Relaxed crystal structures

FeSi (P213), relaxed in PBEsol:
{"group": "P2_13", "cell": {"a": 4.403}, "sites": [["Fe", "4a", 0.1132, 0.1132, 0.1132], ["Si", "4a", 0.409, 0.409, 0.409]]}
